Relaxed structures from a DFT study of the gas-phase protolysis WCl5 + (CH3)2NNH2 → W(CH3N(CH3)NH)Cl4 + HCl

They can include metastable forms and fragments. Learned potentials proposed many of the starting structures.

A free molecule (2 C, 4 Cl, 7 H, 2 N and 1 W atoms, doublet), relaxed in ωB97X-D3(BJ):
16
pbc="F F F"
W 0.875 -1.464 0.19
C 0.366 1.517 -0.73
H 0.826 2.119 0.065
H 1.147 1.183 -1.422
H -0.396 2.111 -1.26
N -0.262 0.342 -0.108
C -1.369 0.681 0.801
H -0.957 1.255 1.641
H -2.12 1.284 0.264
H -1.815 -0.243 1.184
N -0.46 -0.763 -0.934
H -1.116 -0.782 -1.702
Cl 1.935 -0.379 1.962
Cl 0.981 -3.524 -0.801
Cl 2.788 -0.9 -1.006
Cl -0.424 -2.438 1.853

The reactants' complex (2 C, 5 Cl, 8 H, 2 N and 1 W atoms, doublet), relaxed in ωB97X-D3(BJ):
18
pbc="F F F"
W 0.575 0.011 1.989
Cl 2.717 0.928 2.028
Cl 0.577 -0.255 4.233
Cl -1.555 -0.886 1.856
Cl -0.308 2.112 1.881
Cl 1.46 -2.006 1.394
C -0.281 -1.276 -1.487
H 0.669 -1.818 -1.606
H -0.872 -1.419 -2.402
H -0.831 -1.699 -0.63
N -0.016 0.152 -1.357
C -1.23 0.95 -1.228
H -1.844 0.675 -0.354
H -0.964 2.016 -1.158
H -1.818 0.805 -2.144
N 0.871 0.4 -0.245
H 1.111 1.389 -0.299
H 1.74 -0.081 -0.472
